Relaxed surfaces of NiGeCu6 (P4/mmm)

Miller indices refer to the conventional cell with roughly a = 3.6 Å, c = 7.3 Å. A slab's termination, or an adsorbate's site, needn't be the most stable one. Unless it was free, the lattice is the bulk crystal's, which may come from another functional.

A (001) slab (12 Cu, 2 Ge and 2 Ni atoms), relaxed in r2SCAN with the first 8 atoms held:
16
Lattice="3.6415 0 0 0 3.6415 0 0 0 26.4739" pbc="T T F"
Ni 0 0 10.609
Cu 1.821 1.821 10.609
Cu 1.821 0 12.325
Cu 0 1.821 12.325
Cu 0 0 14.149
Ge 1.821 1.821 14.149
Cu 1.821 0 15.973
Cu 0 1.821 15.973
Ge 1.821 1.821 7.02
Cu 0 0 7.162
Cu 1.821 0 8.902
Cu 0 1.821 8.902
Ni 0 0 17.702
Cu 1.821 1.821 17.702
Cu 1.821 0 19.346
Cu 0 1.821 19.346

A (001) slab (24 Cu, 4 Ge and 4 Ni atoms), relaxed in r2SCAN:
32
Lattice="5.1499 0 0 0 5.1499 0 0 0 28.2976" pbc="T T F"
Cu 0 0 7.322
Ge 2.575 0 7.279
Cu 1.298 1.335 8.901
Cu 3.852 1.335 8.901
Cu 1.298 3.814 8.901
Cu 3.852 3.814 8.901
Ni 0 0 10.577
Cu 2.575 0 10.588
Cu 0 2.575 10.6
Ni 2.575 2.575 10.604
Cu 1.287 1.28 12.317
Cu 3.863 1.28 12.317
Cu 1.287 3.869 12.317
Cu 3.863 3.869 12.317
Ge 0 2.575 14.138
Cu 2.575 2.575 14.139
Cu 0 0 14.158
Ge 2.575 0 14.16
Cu 1.288 1.294 15.981
Cu 3.861 1.294 15.981
Cu 1.288 3.855 15.981
Cu 3.861 3.855 15.981
Ni 0 0 17.694
Cu 2.575 0 17.697
Cu 0 2.575 17.71
Ni 2.575 2.575 17.721
Cu 1.277 1.24 19.397
Cu 3.872 1.24 19.397
Cu 1.277 3.91 19.397
Cu 3.872 3.91 19.397
Ge 0 2.575 21.018
Cu 2.575 2.575 20.976

A (112) slab (30 Cu, 5 Ge and 5 Ni atoms), relaxed in r2SCAN:
40
Lattice="5.1499 0 0 0 8.7539 0 0 0 22.5324" pbc="T T F"
Ge 2.575 2.845 6.904
Cu 1.307 0.606 7.111
Cu 3.843 0.606 7.111
Cu 0 2.844 7.093
Cu 0 7.179 7.138
Cu 1.297 5.026 7.151
Cu 3.853 5.026 7.151
Ni 2.575 7.191 7.226
Ge 0 1.361 9.164
Cu 2.575 1.371 9.205
Cu 1.301 3.544 9.218
Cu 3.849 3.544 9.218
Ni 0 5.684 9.155
Cu 2.575 5.682 9.192
Cu 1.283 7.865 9.173
Cu 3.867 7.865 9.173
Cu 1.28 6.35 11.209
Cu 3.87 6.35 11.209
Cu 1.28 2.069 11.323
Cu 3.87 2.069 11.323
Cu 0 4.209 11.266
Ni 2.575 4.209 11.266
Cu 0 8.586 11.266
Ge 2.575 8.586 11.266
Cu 2.575 2.737 13.341
Cu 1.301 4.874 13.314
Cu 3.849 4.874 13.314
Cu 2.575 7.048 13.328
Cu 1.283 0.554 13.359
Cu 3.867 0.554 13.359
Ni 0 2.735 13.378
Ge 0 7.058 13.368
Ni 2.575 1.228 15.306
Cu 0 1.24 15.394
Cu 1.297 3.393 15.381
Cu 3.853 3.393 15.381
Cu 0 5.575 15.439
Cu 1.307 7.813 15.422
Cu 3.843 7.813 15.422
Ge 2.575 5.574 15.628

A (113) slab (72 Cu, 12 Ge and 12 Ni atoms), relaxed in r2SCAN:
96
Lattice="5.1499 0 0 0 20.9554 0 0 0 24.5779" pbc="T T F"
Ge 2.575 2.661 7.095
Cu 0 2.555 7.241
Cu 1.285 4.665 7.589
Cu 3.865 4.665 7.589
Cu 1.291 15.076 7.696
Cu 3.859 15.076 7.696
Cu 0 6.72 7.988
Cu 2.575 17.131 7.993
Ni 2.575 6.697 8.066
Ni 0 17.117 8.072
Cu 1.308 8.809 8.358
Cu 3.842 8.809 8.358
Cu 1.281 19.225 8.364
Cu 3.869 19.225 8.364
Ge 0 0.383 8.569
Cu 2.575 0.531 8.634
Ge 2.575 10.995 8.598
Cu 0 10.972 8.783
Cu 1.301 13.081 9.229
Cu 3.849 13.081 9.229
Cu 1.294 2.623 9.332
Cu 3.856 2.623 9.332
Cu 2.575 4.738 9.703
Ni 0 4.753 9.678
Cu 0 15.163 9.729
Ni 2.575 15.198 9.727
Cu 1.283 6.883 10.109
Cu 3.867 6.883 10.109
Cu 1.292 17.342 10.12
Cu 3.858 17.342 10.12
Ge 0 9.098 10.506
Ge 2.575 19.599 10.496
Cu 2.575 9.095 10.556
Cu 0 19.542 10.585
Cu 1.271 0.747 10.972
Cu 3.878 0.747 10.972
Cu 1.305 11.244 11.004
Cu 3.845 11.244 11.004
Ni 2.575 2.864 11.447
Ni 0 13.329 11.406
Cu 2.575 13.343 11.422
Cu 0 2.867 11.453
Cu 1.281 4.981 11.814
Cu 3.869 4.981 11.814
Cu 1.291 15.454 11.835
Cu 3.859 15.454 11.835
Cu 0 7.176 12.285
Ge 2.575 7.185 12.276
Ge 0 17.64 12.302
Cu 2.575 17.649 12.293
Cu 1.284 9.371 12.742
Cu 3.866 9.371 12.742
Cu 1.294 19.844 12.764
Cu 3.856 19.844 12.764
Ni 0 1.006 13.131
Cu 2.575 1.003 13.125
Cu 0 11.482 13.156
Ni 2.575 11.497 13.172
Cu 1.303 3.122 13.606
Cu 3.846 3.122 13.606
Cu 1.27 13.581 13.573
Cu 3.88 13.581 13.573
Cu 2.575 5.283 13.993
Cu 0 15.731 14.022
Ge 0 5.226 14.082
Ge 2.575 15.727 14.072
Cu 1.283 7.483 14.458
Cu 3.867 7.483 14.458
Cu 1.292 17.942 14.469
Cu 3.858 17.942 14.469
Cu 2.575 9.662 14.848
Ni 0 9.627 14.851
Cu 0 20.087 14.875
Ni 2.575 20.072 14.9
Cu 1.281 1.247 15.246
Cu 3.869 1.247 15.246
Cu 1.274 11.744 15.349
Cu 3.876 11.744 15.349
Cu 2.575 13.853 15.795
Cu 0 3.339 15.944
Ge 2.575 3.486 16.009
Ge 0 13.831 15.979
Cu 1.294 5.601 16.214
Cu 3.856 5.601 16.214
Cu 1.267 16.016 16.22
Cu 3.883 16.016 16.22
Ni 2.575 7.708 16.505
Ni 0 18.129 16.512
Cu 0 7.694 16.585
Cu 2.575 18.105 16.59
Cu 1.284 9.749 16.882
Cu 3.866 9.749 16.882
Cu 1.29 20.16 16.989
Cu 3.86 20.16 16.989
Cu 2.575 1.315 17.336
Ge 0 1.209 17.483

A (111) slab (60 Cu, 10 Ge and 10 Ni atoms), relaxed in r2SCAN:
80
Lattice="5.1499 0 0 0 15.0652 0 0 0 26.239" pbc="T T F"
Cu 2.575 14.87 7.227
Ni 0 14.886 7.303
Cu 1.279 12.854 7.768
Cu 3.871 12.854 7.768
Cu 1.272 5.446 7.889
Cu 3.878 5.446 7.889
Ge 2.575 3.33 8.061
Ge 0 10.723 8.051
Cu 0 3.329 8.246
Cu 2.575 10.768 8.253
Cu 1.308 1.221 8.805
Cu 3.842 1.221 8.805
Cu 1.258 8.636 8.805
Cu 3.892 8.636 8.805
Cu 2.575 6.668 9.548
Ni 2.575 14.146 9.509
Cu 0 14.155 9.536
Ni 0 6.644 9.563
Cu 1.273 12.069 10.122
Cu 3.877 12.069 10.122
Cu 1.299 4.583 10.191
Cu 3.851 4.583 10.191
Ge 0 2.444 10.649
Ge 2.575 9.918 10.607
Cu 2.575 2.465 10.65
Cu 0 9.954 10.651
Cu 1.293 0.311 11.269
Cu 3.857 0.311 11.269
Cu 1.285 7.826 11.319
Cu 3.865 7.826 11.319
Ni 0 13.309 11.893
Cu 2.575 13.294 11.879
Cu 0 5.765 11.965
Ni 2.575 5.778 11.965
Cu 1.29 11.23 12.501
Cu 3.86 11.23 12.501
Cu 1.291 3.705 12.562
Cu 3.859 3.705 12.562
Cu 0 1.566 13.12
Ge 2.575 1.566 13.12
Ge 0 9.098 13.12
Cu 2.575 9.098 13.12
Cu 1.29 6.966 13.738
Cu 3.86 6.966 13.738
Cu 1.291 14.492 13.677
Cu 3.859 14.492 13.677
Ni 0 4.887 14.346
Cu 0 12.431 14.274
Ni 2.575 12.419 14.274
Cu 2.575 4.903 14.36
Cu 1.285 10.371 14.92
Cu 3.865 10.371 14.92
Cu 1.293 2.82 14.97
Cu 3.857 2.82 14.97
Ge 0 0.688 15.59
Cu 2.575 0.666 15.589
Cu 0 8.243 15.588
Ge 2.575 8.279 15.632
Cu 1.299 13.614 16.048
Cu 3.851 13.614 16.048
Cu 1.273 6.127 16.117
Cu 3.877 6.127 16.117
Cu 0 4.042 16.703
Ni 2.575 4.051 16.73
Cu 2.575 11.529 16.691
Ni 0 11.552 16.676
Cu 1.308 1.911 17.434
Cu 3.842 1.911 17.434
Cu 1.258 9.561 17.434
Cu 3.892 9.561 17.434
Cu 2.575 7.429 17.986
Cu 0 14.868 17.993
Ge 0 7.474 18.188
Ge 2.575 14.866 18.178
Cu 1.272 12.75 18.35
Cu 3.878 12.75 18.35
Cu 1.279 5.343 18.472
Cu 3.871 5.343 18.472
Ni 0 3.311 18.936
Cu 2.575 3.327 19.012

A (001) slab (48 Cu, 8 Ge and 8 Ni atoms), relaxed in r2SCAN:
64
Lattice="5.1499 0 0 0 10.2997 0 0 0 28.2976" pbc="T T F"
Ge 0 2.684 7.215
Ge 2.575 10.191 7.215
Cu 0 0.101 7.287
Cu 2.575 2.474 7.287
Cu 1.286 3.945 8.862
Cu 3.864 3.945 8.862
Cu 1.287 6.437 8.942
Cu 3.862 6.437 8.942
Cu 1.289 8.93 8.862
Cu 3.861 8.93 8.862
Cu 1.287 1.287 9
Cu 3.862 1.287 9
Cu 0 2.624 10.599
Ni 2.575 2.626 10.597
Ni 0 5.162 10.603
Cu 2.575 5.155 10.594
Cu 0 7.72 10.594
Ni 2.575 7.712 10.603
Ni 0 10.249 10.597
Cu 2.575 10.251 10.599
Cu 1.287 1.287 12.279
Cu 3.862 1.287 12.279
Cu 1.29 3.882 12.333
Cu 3.86 3.882 12.333
Cu 1.287 6.437 12.341
Cu 3.862 6.437 12.341
Cu 1.285 8.993 12.333
Cu 3.865 8.993 12.333
Cu 0 0.008 14.126
Ge 2.575 0.005 14.115
Ge 0 2.57 14.115
Cu 2.575 2.567 14.126
Cu 0 5.158 14.172
Ge 2.575 5.155 14.182
Ge 0 7.719 14.182
Cu 2.575 7.717 14.172
Cu 1.287 1.287 15.956
Cu 3.862 1.287 15.956
Cu 1.285 3.843 15.964
Cu 3.865 3.843 15.964
Cu 1.287 6.437 16.019
Cu 3.862 6.437 16.019
Cu 1.29 9.031 15.964
Cu 3.86 9.031 15.964
Ni 0 0.013 17.694
Cu 2.575 0.005 17.704
Cu 0 2.57 17.704
Ni 2.575 2.562 17.694
Ni 0 5.099 17.701
Cu 2.575 5.101 17.698
Cu 0 7.774 17.698
Ni 2.575 7.776 17.701
Cu 1.287 6.437 19.298
Cu 3.862 6.437 19.298
Cu 1.287 1.287 19.355
Cu 3.862 1.287 19.355
Cu 1.289 3.78 19.435
Cu 3.861 3.78 19.435
Cu 1.286 9.095 19.435
Cu 3.864 9.095 19.435
Cu 0 5.251 21.01
Cu 2.575 7.624 21.01
Ge 2.575 5.041 21.083
Ge 0 7.833 21.083
